Relaxed crystal structures

RuP3 (P-1), relaxed in r2SCAN:
{"group": "P-1", "cell": {"a": 5.895, "b": 5.953, "c": 8.117, "alpha": 68.66, "beta": 70.26, "gamma": 72.78}, "sites": [["Ru", "2i", 0.2232, 0.3664, 0.0437], ["Ru", "2i", 0.2725, 0.0698, 0.6278], ["P", "2i", 0.1604, 0.7815, 0.3424], ["P", "2i", 0.1774, 0.6619, 0.7658], ["P", "2i", 0.1825, 0.0519, 0.9409], ["P", "2i", 0.3068, 0.4714, 0.5521], ["P", "2i", 0.3298, 0.0814, 0.3195], ["P", "2i", 0.3476, 0.6832, 0.0855]]}

RbRu2P2 (I4/mmm), relaxed in r2SCAN:
{"group": "I4/mmm", "cell": {"a": 4.03, "c": 13.22}, "sites": [["Rb", "2a", 0, 0, 0], ["Ru", "4d", 0, 0.5, 0.25], ["P", "4e", 0, 0, 0.3336]]}

LiCaRu2P2 (P4mm), relaxed in r2SCAN:
{"group": "P4mm", "cell": {"a": 4.037, "c": 6.248}, "sites": [["Ru", "2c", 0.5, 0, 0], ["P", "1a", 0, 0, 0.1961], ["P", "1b", 0.5, 0.5, 0.8178], ["Li", "1a", 0, 0, 0.6919], ["Ca", "1b", 0.5, 0.5, 0.3637]]}

NaMgRu2P2 (P4mm), relaxed in r2SCAN:
{"group": "P4mm", "cell": {"a": 4.034, "c": 6.02}, "sites": [["Ru", "2c", 0.5, 0, 0], ["P", "1a", 0, 0, 0.2085], ["P", "1b", 0.5, 0.5, 0.8081], ["Mg", "1a", 0, 0, 0.667], ["Na", "1b", 0.5, 0.5, 0.3568]]}

NaRu2P2 (I4/mmm), relaxed in r2SCAN:
{"group": "I4/mmm", "cell": {"a": 4.03, "c": 9.545}, "sites": [["Na", "2a", 0, 0, 0], ["Ru", "4d", 0, 0.5, 0.25], ["P", "4e", 0, 0, 0.3689]]}

Li2CaRu3P3 (P4/nmm), relaxed in r2SCAN:
{"group": "P4/nmm", "origin": 2, "cell": {"a": 4.021, "c": 18.319}, "sites": [["Ru", "2a", 0.75, 0.25, 0], ["Ru", "4f", 0.75, 0.25, 0.3443], ["P", "2c", 0.25, 0.25, 0.0639], ["P", "2c", 0.25, 0.25, 0.4073], ["P", "2c", 0.25, 0.25, 0.7226], ["Ca", "2c", 0.25, 0.25, 0.2193], ["Li", "2c", 0.25, 0.25, 0.5471], ["Li", "2c", 0.25, 0.25, 0.8965]]}

Li2CaRu3P3 (P4/nmm), relaxed in PBEsol:
{"group": "P4/nmm", "origin": 2, "cell": {"a": 3.998, "c": 18.22}, "sites": [["Ru", "2a", 0.75, 0.25, 0], ["Ru", "4f", 0.75, 0.25, 0.3441], ["P", "2c", 0.25, 0.25, 0.0643], ["P", "2c", 0.25, 0.25, 0.4078], ["P", "2c", 0.25, 0.25, 0.7232], ["Ca", "2c", 0.25, 0.25, 0.2192], ["Li", "2c", 0.25, 0.25, 0.5474], ["Li", "2c", 0.25, 0.25, 0.8953]]}
